Relaxed point defects in Ni25Si9 (P-3)

Each is one defect in a periodic cell, named by the atoms that it adds and removes. Nearby atoms may have rearranged, and its site needn't be the most stable one. Unless it was free, the lattice is the bulk crystal's, which may come from another functional.

One interstitial C atom (CNi50Si18), relaxed in r2SCAN with the lattice free:
69
Lattice="3.3108 5.7344 0 0 -11.4688 -0.0001 0 22.9378 -19.2059" pbc="T T T"
Ni 3.281 17.187 -18.938
Ni 1.701 19.05 -18.641
Ni 2.374 23.359 -18.641
Ni 2.458 26.356 -18.641
Ni 3.281 21.01 -18.218
Si 1.012 13.323 -17.54
Si 1.14 17.154 -17.54
Si 1.07 21.084 -17.54
Ni 3.281 24.833 -16.689
Ni 3.281 17.187 -16.563
Ni 1.717 15.283 -16.31
Ni 2.415 19.494 -16.31
Ni 2.402 22.518 -16.31
Ni 0.82 9.511 -15.163
Ni 1.227 13.159 -15.163
Ni 1.175 17.422 -15.163
Si 3.281 21.01 -14.775
Si 3.281 13.364 -14.217
Si 3.281 17.187 -14.238
Ni 2.146 11.211 -13.783
Ni 1.984 15.424 -13.783
Ni 2.403 19.192 -13.783
Ni 0.918 6.091 -12.665
Ni 0.83 9.219 -12.665
Ni 1.475 13.313 -12.665
Ni 3.281 9.541 -12.207
Ni 3.281 17.187 -11.864
Si 2.09 7.604 -11.418
Si 2.2 11.542 -11.418
Si 2.244 15.212 -11.418
Ni 3.281 13.364 -10.811
C 3.281 9.541 -10.355
Ni 1.103 5.335 -10.276
Ni 1.392 9.758 -10.276
Ni 0.728 13.531 -10.276
Ni 3.281 5.718 -9.269
Ni 1.662 7.593 -9.032
Ni 2.404 11.918 -9.032
Ni 2.468 14.847 -9.032
Ni 3.281 9.541 -8.557
Si 1.045 1.811 -7.869
Si 1.162 5.734 -7.869
Si 1.016 9.609 -7.869
Ni 3.281 13.364 -7.031
Ni 3.281 5.718 -6.882
Ni 1.697 3.819 -6.675
Ni 2.429 8.04 -6.675
Ni 2.408 11.03 -6.675
Ni 0.822 -1.955 -5.5
Ni 1.224 1.69 -5.5
Ni 1.177 5.95 -5.5
Si 3.281 9.541 -5.105
Si 3.281 1.895 -4.559
Si 3.281 5.718 -4.568
Ni 2.163 -0.253 -4.13
Ni 1.981 3.938 -4.13
Ni 2.39 7.734 -4.13
Ni 0.946 -5.378 -3.018
Ni 0.816 -2.225 -3.018
Ni 1.461 1.82 -3.018
Ni 3.281 -1.928 -2.555
Ni 3.281 5.718 -2.223
Si 2.125 -3.798 -1.76
Si 2.24 0.009 -1.76
Si 2.169 3.741 -1.76
Ni 3.281 1.895 -1.197
Ni 1.073 -6.118 -0.679
Ni 1.393 -1.745 -0.679
Ni 0.756 2.08 -0.679

One interstitial He atom (HeNi75Si27), relaxed in r2SCAN with the lattice free:
103
Lattice="9.9241 5.7297 0 -9.9241 5.7297 0 26.4643 0 9.5985" pbc="T T T"
He 3.303 1.909 0.388
Ni 2.047 0.199 0.685
Ni -4.084 3.62 0.656
Ni 2.449 3.852 0.685
Ni -1.114 6.084 0.657
Ni 5.514 6.116 0.656
Ni -4.512 7.407 0.685
Ni 1.896 7.457 0.657
Ni 8.478 7.451 0.656
Ni -0.798 9.376 0.657
Ni 0 3.814 1.202
Ni 6.604 3.817 1.202
Ni 3.305 9.556 1.202
Si 7.724 1.968 1.744
Si 11.067 3.78 1.744
Si 1.041 5.709 1.744
Si 7.64 5.702 1.742
Si 4.419 7.716 1.742
Si 7.773 9.499 1.742
Si 4.443 3.779 1.775
Si 14.276 5.717 1.775
Si 11.037 7.692 1.775
Ni -3.294 5.707 2.207
Ni 9.89 5.724 2.207
Ni 3.312 5.757 2.207
Ni 9.919 1.909 2.516
Ni 6.611 7.639 2.548
Ni 13.227 7.639 2.698
Ni 5.766 2.193 3.028
Ni 1.826 3.9 3.028
Ni 8.422 3.882 3.003
Ni -0.966 5.356 3.003
Ni 5.635 5.36 3.005
Ni 12.241 5.364 3.028
Ni 2.452 7.949 3.003
Ni 9.073 7.933 3.005
Ni 5.125 9.624 3.005
Ni 11.023 0.261 4.124
Ni 10.794 3.69 4.124
Ni 17.43 3.728 4.115
Ni 7.738 5.955 4.115
Ni 4.589 7.505 4.115
Ni 17.863 7.507 4.124
Ni 14.338 5.943 4.162
Ni 11.203 7.525 4.162
Ni 14.14 9.449 4.162
Si 6.616 3.814 4.558
Si 13.22 3.818 4.558
Si 3.291 5.725 4.559
Si 9.928 5.721 4.559
Si 16.538 5.741 4.559
Si 9.921 9.555 4.558
Si 16.535 1.909 5.061
Si 13.227 7.639 5.139
Si 19.843 7.639 5.207
Ni 12.363 1.938 5.505
Ni 8.672 4.011 5.505
Ni 15.285 4.013 5.488
Ni 21.903 4.019 5.512
Ni 12.024 5.503 5.512
Ni 18.646 5.508 5.505
Ni 9.057 7.669 5.488
Ni 15.678 7.665 5.512
Ni 15.338 11.235 5.488
Ni 20.784 6.041 6.647
Ni 17.989 7.623 6.647
Ni 20.756 9.253 6.647
Ni 21.41 1.903 6.686
Ni 17.38 3.385 6.654
Ni 24.016 3.42 6.686
Ni 14.103 6.135 6.686
Ni 27.315 6.169 6.654
Ni 24.759 7.633 6.654
Ni 16.521 5.692 6.876
Ni 23.19 5.735 6.876
Ni 9.894 5.76 6.876
Ni 13.25 3.81 7.029
Ni 19.823 3.804 7.029
Ni 16.531 9.573 7.029
Si 18.746 1.835 7.897
Si 15.494 3.861 7.897
Si 22.099 3.885 7.893
Si 12.042 5.741 7.893
Si 18.647 5.728 7.873
Si 25.289 5.761 7.897
Si 15.463 7.562 7.893
Si 22.096 7.559 7.873
Si 18.786 9.631 7.873
Ni 19.843 7.639 8.259
Ni 23.151 1.909 8.568
Ni 26.459 7.639 8.595
Ni 27.295 2.343 9.03
Ni 24.78 3.848 9.008
Ni 31.379 3.833 9.03
Ni 20.703 5.281 9.03
Ni 27.357 5.325 8.996
Ni 33.94 5.259 9.008
Ni 24.006 8.018 8.996
Ni 30.582 8.08 9.008
Ni 28.014 9.574 8.996
Ni 16.478 5.744 9.25
Ni 23.167 5.672 9.25
Ni 29.808 5.771 9.25

One interstitial N atom (NNi75Si27), relaxed in r2SCAN with the lattice free:
103
Lattice="-9.9264 -5.7586 -0.0132 -0.0249 -11.4739 -0.021 -13.1664 22.9366 9.6462" pbc="T T T"
Ni -6.594 -11.506 0.279
Ni -9.963 -5.779 0.295
Ni -3.307 -5.75 0.318
Ni -7.483 -13.816 0.545
Ni -4.182 -11.025 0.545
Ni -1.684 -9.636 0.542
Ni -4.129 -8.068 0.539
Ni -0.898 -5.307 0.548
Ni -8.262 -9.61 0.576
Ni -10.734 -8.126 0.572
Ni -7.53 -5.346 0.571
Ni -4.898 -3.882 0.585
Ni -10.018 -13.524 0.901
Ni -6.586 -7.645 0.889
Ni -3.311 -1.93 1.022
Si -8.745 -11.819 1.427
Si -8.825 -7.477 1.615
Si -12.198 -9.653 1.681
Si -12.059 -5.81 1.686
Si -5.445 -5.778 1.686
Si -8.876 -3.924 1.688
Si -12.159 -1.872 1.689
Si -5.544 -1.851 1.693
Si -5.484 1.866 1.683
Ni -6.624 -3.858 2.549
N -8.285 1.024 2.469
Ni -13.223 -3.85 2.559
Ni -9.934 1.929 2.629
Ni -9.926 -5.757 2.696
Ni -13.214 -0.03 2.708
Ni -6.628 0.018 2.741
Ni -11.502 -7.677 2.91
Ni -7.454 -6.216 2.928
Ni -10.789 -3.458 2.902
Ni -4.179 -3.432 2.921
Ni -8.214 -1.966 2.921
Ni -10.76 -0.501 2.869
Ni -4.211 -0.413 2.904
Ni -7.337 2.565 2.859
Ni -4.903 3.826 2.934
Ni -15.283 -4.065 4.095
Ni -12.377 -1.961 4.081
Ni -15.308 0.211 4.1
Ni -8.735 0.189 4.146
Ni -11.972 1.686 4.099
Ni -9.081 3.792 4.12
Ni -12.018 5.931 4.08
Ni -8.653 7.402 4.103
Ni -5.748 9.525 4.098
Si -9.94 -1.952 4.477
Si -13.222 3.794 4.474
Si -6.578 3.84 4.594
Si -13.212 -0.013 5.031
Si -16.526 1.882 5.04
Si -9.929 5.713 5.045
Si -13.204 7.628 5.041
Si -9.931 1.905 5.109
Si -16.503 5.682 5.104
Ni -17.423 -3.761 5.469
Ni -14.493 -1.798 5.488
Ni -11.026 -0.262 5.464
Ni -14.116 2.001 5.472
Ni -11.221 3.923 5.475
Ni -14.31 5.477 5.456
Ni -7.737 5.501 5.499
Ni -10.794 7.732 5.471
Ni -7.904 9.653 5.47
Ni -18.364 1.803 6.584
Ni -15.681 3.524 6.572
Ni -18.831 6.052 6.604
Ni -12.229 6.09 6.56
Ni -15.021 7.542 6.602
Ni -18.959 9.229 6.61
Ni -12.346 9.222 6.594
Ni -15.526 11.814 6.604
Ni -11.728 13.275 6.61
Ni -13.217 3.794 7.055
Ni -16.496 9.531 7.079
Ni -9.903 9.54 7.083
Ni -16.502 5.717 7.439
Ni -19.803 11.42 7.405
Ni -13.199 11.429 7.407
Si -17.641 3.737 7.839
Si -14.24 5.722 7.842
Si -17.659 7.66 7.864
Si -11.044 7.657 7.874
Si -14.301 9.459 7.877
Si -17.545 11.463 7.871
Si -10.928 11.476 7.874
Si -14.341 13.397 7.866
Si -10.996 15.183 7.861
Ni -19.81 7.6 8.427
Ni -13.204 7.612 8.402
Ni -16.501 13.358 8.38
Ni -21.984 11.076 8.864
Ni -21.703 15.434 8.933
Ni -15.109 15.454 8.937
Ni -18.37 9.702 8.957
Ni -15.406 11.057 8.95
Ni -18.999 13.512 8.955
Ni -12.4 13.487 8.951
Ni -18.652 16.848 8.963
Ni -15.703 19.284 8.982

One interstitial F atom (FNi75Si27, net moment 0.1 μB), relaxed in r2SCAN with the lattice free:
103
Lattice="-9.9684 -5.7149 0.0463 0.0107 -11.4484 0.0204 26.5622 -0.0416 9.5198" pbc="T T T"
Ni -1.005 -5.232 0.644
Ni -0.703 -2.173 0.643
Ni -7.724 -16.76 0.71
Ni -4.351 -11.012 0.679
Ni -1.419 -9.727 0.664
Ni -4.049 -7.769 0.715
Ni -4.714 -4.047 0.69
Ni -7.527 -13.622 0.788
Ni 1.314 -3.852 0.763
Ni -3.217 -13.351 1.344
Ni -0.015 -7.646 1.291
Ni 3.302 -1.917 1.258
Si -5.45 -13.416 1.672
Si -2.158 -15.211 1.842
Si 4.363 -11.465 1.786
Si -2.26 -11.421 1.827
Si 1.131 -9.487 1.811
Si -2.153 -7.689 1.809
Si 4.512 -3.736 1.785
Si 1.158 -13.355 1.872
Si 1.039 -5.753 1.858
Ni 0.012 -11.428 2.148
Ni 3.366 -5.784 2.123
Ni -3.319 -5.719 2.18
Ni 3.347 -9.519 2.563
Ni 6.665 -3.809 2.582
Ni -0.029 -15.252 2.759
Ni 5.198 -13.26 3.024
Ni -1.404 -13.231 3.048
Ni 2.322 -11.756 3.029
Ni -0.85 -9.288 3.032
Ni 5.805 -9.268 2.995
Ni -1.022 -6.06 3.024
Ni 5.657 -6.088 2.975
Ni 2.475 -3.623 2.958
Ni 1.867 -7.535 3.058
Ni 7.577 -13.474 4.145
Ni 4.44 -11.213 4.146
Ni 4.249 -7.742 4.117
Ni 11.271 -3.918 4.132
Ni 4.641 -15.374 4.157
Ni 11.052 -11.248 4.188
Ni 7.94 -9.624 4.17
Ni 10.956 -7.753 4.17
Ni 7.736 -5.51 4.158
Si 3.346 -13.358 4.529
Si 6.658 -11.445 4.533
Si 6.659 -7.625 4.524
Si 3.311 -5.722 4.483
Si 9.976 -5.736 4.466
Si 9.966 -1.904 4.524
Si 9.985 -9.515 5.15
Si 13.295 -3.813 5.073
Si 6.654 -15.265 5.169
Ni 9.082 -3.796 5.443
Ni 12.065 -13.165 5.494
Ni 5.419 -13.148 5.501
Ni 8.764 -11.659 5.503
Ni 5.773 -9.509 5.485
Ni 12.426 -9.518 5.469
Ni 8.746 -7.44 5.484
Ni 5.436 -5.947 5.483
Ni 12.11 -5.931 5.463
Ni 14.834 -9.558 6.62
Ni 17.504 -7.933 6.592
Ni 14.187 -5.315 6.647
Ni 18.222 -3.824 6.636
Ni 11.567 -15.262 6.7
Ni 14.172 -13.772 6.657
Ni 17.536 -11.122 6.671
Ni 10.844 -11.026 6.696
Ni 13.31 -11.459 6.808
Ni 10.883 -7.992 6.759
Ni 9.993 -5.693 6.772
Ni 16.628 -5.674 6.835
Ni 13.367 -7.634 6.903
Ni 16.585 -1.954 6.935
Ni 9.997 -13.322 6.995
Si 18.819 -9.49 7.667
Si 15.431 -11.451 7.841
Si 15.581 -7.554 7.834
Si 12.155 -5.751 7.82
Si 18.806 -1.88 7.775
Si 12.307 -13.259 7.887
Si 12.252 -9.693 7.858
Si 18.773 -5.665 7.867
Si 15.5 -3.898 7.861
Ni 16.6 -9.533 8.373
Ni 23.267 -9.563 8.516
Ni 19.975 -3.773 8.558
Ni 20.838 -8.882 8.942
Ni 24.117 -3.425 8.949
Ni 22.041 -2.033 8.924
Ni 17.419 -14.904 8.99
Ni 17.374 -12.128 9.01
Ni 24.171 -11.959 8.99
Ni 18.289 -7.585 8.958
Ni 24.894 -7.612 8.973
Ni 20.832 -6.2 8.996
Ni 20.283 -12.106 9.098
F 19.361 -10.376 9.158
Ni 16.608 -5.781 9.223
Ni 23.31 -5.745 9.185

One interstitial O atom (Ni75OSi27, net moment 0.4 μB), relaxed in r2SCAN with the lattice free:
103
Lattice="0.009 11.4716 -0.0022 -9.9803 5.7279 0.0216 26.6043 0.0192 9.5101" pbc="T T T"
Ni -2.77 5.724 0.09
Ni -0.658 6.455 0.632
Ni -4.699 7.413 0.648
Ni -0.764 9.198 0.611
Ni -8.211 13.239 0.625
Ni -4.147 3.58 0.735
Ni -7.865 6.056 0.704
Ni -7.456 9.357 0.695
Ni -4.43 11.792 0.669
Ni -1.397 13.184 0.672
Ni -3.302 9.495 1.14
Ni 0.044 3.874 1.218
Ni 3.287 9.524 1.192
Si 4.508 3.776 1.707
Si -2.257 7.575 1.711
Si 4.418 7.665 1.708
Si 1.125 9.558 1.732
Si -2.271 11.418 1.709
Si 1.098 13.454 1.736
Si -2.144 15.276 1.697
Si 1.182 5.716 1.778
Si 4.315 11.457 1.768
Ni -0.013 11.485 2.29
Ni 3.389 5.696 2.353
Ni 6.539 11.424 2.393
Ni 6.648 7.656 2.483
Ni 3.323 13.392 2.519
Ni 0.018 7.688 2.637
Ni -0.991 5.421 2.919
Ni 5.782 2.237 2.976
Ni 1.83 3.871 3.022
Ni 5.748 5.312 2.98
Ni 2.462 7.938 2.978
Ni -1.533 9.602 2.951
Ni 5.044 9.576 3.007
Ni 2.354 11.093 3.014
Ni -0.858 13.733 2.992
Ni 7.824 6 4.043
Ni 7.512 9.511 4.031
Ni 11.116 0.222 4.103
Ni 10.868 3.76 4.081
Ni 4.618 7.425 4.062
Ni 11.271 7.484 4.058
Ni 4.453 11.718 4.11
Ni 7.933 13.239 4.063
Ni 4.215 15.211 4.094
Si 6.662 3.816 4.511
Si 3.307 9.54 4.54
Si 9.973 9.586 4.481
Si 9.975 5.75 4.636
Si 3.315 5.718 4.715
Si 6.642 11.492 4.655
Si 6.654 7.671 5.016
Si 13.289 7.672 5.044
Si 9.973 13.393 5.013
Ni 8.712 4.035 5.438
Ni 9.1 7.706 5.44
Ni 8.774 11.242 5.437
Ni 12.442 1.947 5.462
Ni 12.089 5.489 5.474
Ni 5.371 9.777 5.467
Ni 12.043 9.752 5.471
Ni 5.767 13.432 5.467
Ni 5.463 16.959 5.477
Ni 17.508 3.517 6.534
Ni 11.45 7.565 6.55
Ni 17.541 11.877 6.538
Ni 14.89 13.393 6.531
Ni 14.167 6.165 6.606
Ni 18.236 7.655 6.562
Ni 14.202 9.21 6.62
Ni 10.809 11.955 6.643
Ni 10.822 14.896 6.583
Ni 16.61 5.788 6.906
Ni 16.678 9.548 6.912
Ni 9.966 9.574 6.949
Ni 13.286 3.846 6.967
Ni 9.947 5.701 6.973
Ni 13.338 11.571 7.018
Si 12.182 9.362 7.674
Si 18.859 1.876 7.779
Si 15.559 3.892 7.799
Si 18.717 5.816 7.81
Si 15.499 7.581 7.83
Si 18.923 9.55 7.828
Si 15.527 11.517 7.818
Si 12.143 13.435 7.815
Si 12.123 5.778 7.858
Ni 16.675 13.447 8.304
Ni 23.289 1.907 8.536
Ni 19.941 7.651 8.566
O 22.422 4.895 8.728
Ni 24.09 8.035 8.825
Ni 18.229 3.905 8.9
Ni 17.438 8 8.929
Ni 15.198 9.568 8.922
Ni 21.481 9.649 8.929
Ni 17.584 10.979 8.878
Ni 24.174 11.014 8.916
Ni 20.765 13.747 8.92
Ni 20.599 5.281 8.973
Ni 16.561 5.665 9.297
Ni 19.908 11.508 9.364

One interstitial Li atom (LiNi75Si27), relaxed in r2SCAN with the lattice free:
103
Lattice="9.9363 5.7367 0 -9.9363 5.7367 0 26.4968 0 9.5906" pbc="T T T"
Li 6.615 7.656 0.295
Ni -1.114 6.092 0.644
Ni 1.897 7.481 0.644
Ni -0.812 9.394 0.644
Ni 2.168 0.327 0.662
Ni 2.491 3.698 0.662
Ni -4.194 3.899 0.733
Ni 5.336 5.91 0.733
Ni 8.765 7.421 0.733
Ni -4.687 7.469 0.662
Ni -0.008 3.837 1.136
Ni 6.619 3.827 1.136
Ni 3.297 9.566 1.136
Si 7.722 1.979 1.713
Si 4.454 3.79 1.73
Si 11.081 3.798 1.713
Si 1.041 5.716 1.713
Si 7.643 5.724 1.732
Si 14.284 5.723 1.73
Si 4.428 7.731 1.732
Si 11.043 7.717 1.73
Si 7.774 9.512 1.732
Ni 9.921 5.715 2.244
Ni -3.294 5.752 2.244
Ni 3.281 5.763 2.244
Ni 13.239 7.656 2.429
Ni 9.927 1.919 2.509
Ni 6.615 7.656 2.614
Ni 5.768 2.246 3.007
Ni 1.786 3.891 3.007
Ni 8.387 3.882 2.991
Ni 15.006 3.928 3.043
Ni -0.939 5.341 2.991
Ni 5.647 5.313 3.043
Ni 12.29 5.356 3.007
Ni 2.46 8.008 2.991
Ni 9.127 7.989 3.043
Ni 11.093 0.249 4.088
Ni 17.443 3.747 4.114
Ni 10.789 3.764 4.088
Ni 7.752 5.969 4.114
Ni 14.327 6.071 4.102
Ni 4.586 7.514 4.114
Ni 11.323 7.506 4.102
Ni 17.834 7.48 4.088
Ni 14.067 9.39 4.102
Si 6.602 3.812 4.579
Si 13.229 3.851 4.579
Si 3.331 5.708 4.583
Si 16.506 5.737 4.583
Si 9.944 5.785 4.583
Si 9.949 9.566 4.579
Si 19.863 7.656 5.01
Si 16.551 1.919 5.08
Si 13.239 7.656 5.337
Ni 12.385 1.955 5.466
Ni 8.667 4.029 5.466
Ni 15.31 3.985 5.479
Ni 21.926 4.024 5.542
Ni 12.04 5.521 5.542
Ni 18.665 5.509 5.466
Ni 9.025 7.697 5.479
Ni 15.687 7.685 5.542
Ni 15.382 11.284 5.479
Ni 21.143 1.892 6.56
Ni 24.168 3.692 6.56
Ni 14.278 5.909 6.56
Ni 20.708 6.213 6.633
Ni 18.191 7.646 6.633
Ni 20.69 9.108 6.633
Ni 17.4 3.404 6.667
Ni 27.349 6.178 6.667
Ni 24.777 7.648 6.667
Ni 9.865 5.677 6.885
Ni 16.64 5.723 6.885
Ni 23.148 5.83 6.885
Ni 13.206 3.802 7.055
Ni 19.855 3.874 7.055
Ni 16.592 9.554 7.055
Ni 23.175 1.919 7.764
Si 18.81 1.855 7.892
Si 15.477 3.908 7.892
Si 22.17 3.945 7.904
Si 25.302 5.731 7.892
Si 11.987 5.772 7.904
Si 18.713 5.788 7.901
Si 15.496 7.513 7.904
Si 22.056 7.593 7.901
Si 18.821 9.586 7.901
Ni 19.863 7.656 8.639
Ni 26.487 7.656 8.575
Ni 20.83 2.309 8.985
Ni 27.36 2.267 8.985
Ni 24.685 3.755 8.985
Ni 18.127 3.867 8.976
Ni 31.321 3.858 8.985
Ni 27.387 5.317 8.976
Ni 20.781 5.369 8.985
Ni 33.947 5.43 8.985
Ni 24.012 8.046 8.976
Ni 16.55 5.689 9.253
Ni 23.223 5.769 9.253
Ni 29.753 5.772 9.253

One interstitial S atom (Ni75SSi27), relaxed in r2SCAN with the lattice free:
103
Lattice="9.9391 5.7384 0 -9.9391 5.7384 0 26.5043 0 9.635" pbc="T T T"
Ni 9.908 5.636 0.386
Ni -3.367 5.828 0.386
Ni 3.437 5.752 0.386
Ni -1.606 1.893 0.575
Ni -4.144 3.437 0.602
Ni 2.496 3.39 0.575
Ni -7.511 6.159 0.602
Ni -0.851 6.194 0.575
Ni 5.824 6.25 0.568
Ni -4.992 7.647 0.568
Ni 1.754 7.62 0.602
Ni -0.794 9.058 0.568
Ni 6.639 3.826 0.978
Ni 3.326 9.564 1.025
Ni 0.013 3.826 1.269
Si 7.69 1.844 1.698
Si 4.398 3.906 1.698
Si 11.035 3.893 1.707
Si 7.829 5.727 1.698
Si 14.438 5.724 1.707
Si 4.383 7.599 1.707
Si 1.212 5.781 1.807
Si 11.046 7.548 1.807
Si 7.659 9.625 1.807
Ni 9.957 1.915 2.591
Ni 13.264 7.646 2.591
Ni 6.635 7.654 2.591
Ni 9.963 5.727 2.756
Ni 16.563 5.735 2.756
Ni 3.33 5.754 2.756
Ni 5.771 2.312 2.875
Ni 8.384 3.83 2.875
Ni 5.763 5.335 2.875
Ni 12.392 5.314 2.939
Ni 2.474 8.064 2.939
Ni 5.051 9.576 2.939
Ni 1.799 3.842 2.983
Ni -0.894 5.365 2.983
Ni 9.072 8.009 2.983
Ni 11.157 0.225 4.147
Ni 10.825 3.79 4.094
Ni 17.438 3.8 4.147
Ni 7.851 5.958 4.096
Ni 14.454 5.957 4.094
Ni 17.819 7.448 4.096
Ni 4.577 7.469 4.094
Ni 11.201 7.452 4.147
Ni 14.126 9.548 4.096
Si 6.639 3.826 4.396
Si 13.265 3.826 4.523
Si 9.952 9.564 4.512
Si 16.589 1.903 5.056
Si 9.948 5.723 5.072
Si 16.567 5.75 5.072
Si 23.219 5.743 5.072
Si 19.877 7.647 5.056
Si 13.268 7.666 5.056
Ni 8.68 3.907 5.395
Ni 5.549 5.553 5.395
Ni 15.628 7.757 5.395
Ni 12.367 2.014 5.488
Ni 15.283 3.954 5.488
Ni 21.902 3.98 5.518
Ni 12.145 5.509 5.488
Ni 18.752 5.49 5.518
Ni 9.081 7.745 5.518
Ni 21.426 1.859 6.626
Ni 17.421 3.48 6.626
Ni 24.061 3.537 6.625
Ni 14.255 6.053 6.568
Ni 20.827 6.138 6.626
Ni 27.496 6.097 6.625
Ni 18.056 7.581 6.625
Ni 24.638 7.593 6.568
Ni 20.781 9.308 6.568
Ni 16.578 9.564 6.755
Ni 13.265 3.826 7.086
Ni 19.891 3.826 7.1
Ni 16.593 5.664 7.429
Ni 23.132 5.763 7.429
Ni 29.887 5.789 7.429
Si 25.379 5.825 7.762
Si 15.416 7.579 7.762
Si 18.879 9.55 7.762
Si 18.743 1.956 7.896
Si 15.454 3.718 7.88
Si 22.085 3.766 7.896
Si 12.264 5.775 7.88
Si 18.846 5.755 7.896
Si 22.016 7.722 7.88
Ni 23.24 1.933 8.415
Ni 26.517 7.61 8.415
Ni 19.856 7.673 8.415
S 26.517 3.826 8.87
Ni 31.241 4.038 8.946
Ni 23.972 7.81 8.946
Ni 24.339 11.106 8.946
Ni 27.297 1.869 9.03
Ni 18.005 3.992 8.977
Ni 24.433 4.129 9.03
Ni 20.978 5.376 8.977
Ni 27.822 5.479 9.03
Ni 30.63 7.848 8.977

One interstitial Fe atom (FeNi75Si27, net moment 4.6 μB), relaxed in r2SCAN with the lattice free:
103
Lattice="9.948 5.7435 0 -9.948 5.7435 0 26.528 0 9.605" pbc="T T T"
Fe 3.325 1.919 0.249
Ni -4.105 3.652 0.669
Ni -1.129 6.067 0.688
Ni 5.539 6.105 0.669
Ni 1.959 7.474 0.688
Ni 8.54 7.486 0.669
Ni -0.804 9.445 0.688
Ni 2.016 0.153 0.758
Ni 2.45 3.935 0.758
Ni -4.439 7.412 0.758
Ni 0.004 3.832 1.168
Ni 6.642 3.839 1.168
Ni 3.329 9.573 1.168
Si 7.69 5.72 1.742
Si 4.434 7.724 1.742
Si 7.798 9.542 1.742
Si 7.771 1.984 1.761
Si 4.487 3.797 1.77
Si 11.106 3.779 1.761
Si 1.045 5.737 1.761
Si 14.318 5.716 1.77
Si 11.065 7.73 1.77
Ni -3.3 5.719 2.28
Ni 3.346 5.769 2.28
Ni 9.928 5.756 2.28
Ni 9.957 1.919 2.486
Ni 6.641 7.662 2.54
Ni 13.273 7.662 2.661
Ni 8.428 3.889 3.038
Ni 15.054 3.881 3.021
Ni 5.709 5.352 3.021
Ni 2.48 8.001 3.038
Ni 9.107 8.01 3.021
Ni 9.015 11.096 3.038
Ni 5.831 2.257 3.064
Ni 1.778 3.92 3.064
Ni 12.313 5.322 3.064
Ni 11.072 0.31 4.122
Ni 10.792 3.689 4.122
Ni 17.457 3.763 4.122
Ni 7.804 5.988 4.122
Ni 14.409 5.967 4.149
Ni 4.609 7.491 4.122
Ni 11.237 7.526 4.149
Ni 17.954 7.5 4.122
Ni 14.173 9.494 4.149
Si 6.66 3.828 4.61
Si 13.258 3.82 4.61
Si 3.296 5.741 4.62
Si 9.977 5.726 4.62
Si 16.597 5.776 4.62
Si 9.952 9.596 4.61
Si 16.589 1.919 5.042
Si 13.273 7.662 5.115
Si 19.905 7.662 5.27
Ni 15.326 4.02 5.496
Ni 21.989 3.978 5.5
Ni 12.105 5.566 5.5
Ni 9.092 7.705 5.496
Ni 15.672 7.699 5.5
Ni 15.4 11.262 5.496
Ni 12.398 1.949 5.566
Ni 8.71 4.018 5.566
Ni 18.71 5.533 5.566
Ni 20.959 5.89 6.574
Ni 17.842 7.635 6.574
Ni 20.913 9.462 6.574
Ni 21.509 1.913 6.706
Ni 17.413 3.371 6.671
Ni 24.072 3.404 6.706
Ni 14.134 6.182 6.706
Ni 27.383 6.222 6.671
Ni 24.867 7.65 6.671
Ni 16.521 5.673 6.913
Ni 23.319 5.726 6.913
Ni 9.926 5.844 6.913
Ni 13.319 3.815 7.08
Ni 19.866 3.802 7.08
Ni 16.581 9.626 7.08
Ni 19.905 7.662 7.66
Si 18.784 1.858 7.938
Si 15.544 3.85 7.938
Si 22.146 3.91 7.918
Si 12.085 5.735 7.918
Si 18.641 5.77 7.922
Si 25.387 5.792 7.938
Si 22.176 7.514 7.922
Si 15.535 7.597 7.918
Si 18.898 9.703 7.922
Ni 23.221 1.919 8.606
Ni 26.537 7.662 8.679
Ni 27.492 2.339 9.016
Ni 31.397 3.754 9.016
Ni 24.813 3.866 9.013
Ni 34.059 5.31 9.013
Ni 20.722 5.407 9.016
Ni 27.454 5.377 9.022
Ni 24.099 8.011 9.022
Ni 30.687 8.067 9.013
Ni 28.058 9.599 9.022
Ni 23.219 5.679 9.28
Ni 16.53 5.784 9.28
Ni 29.913 5.78 9.28
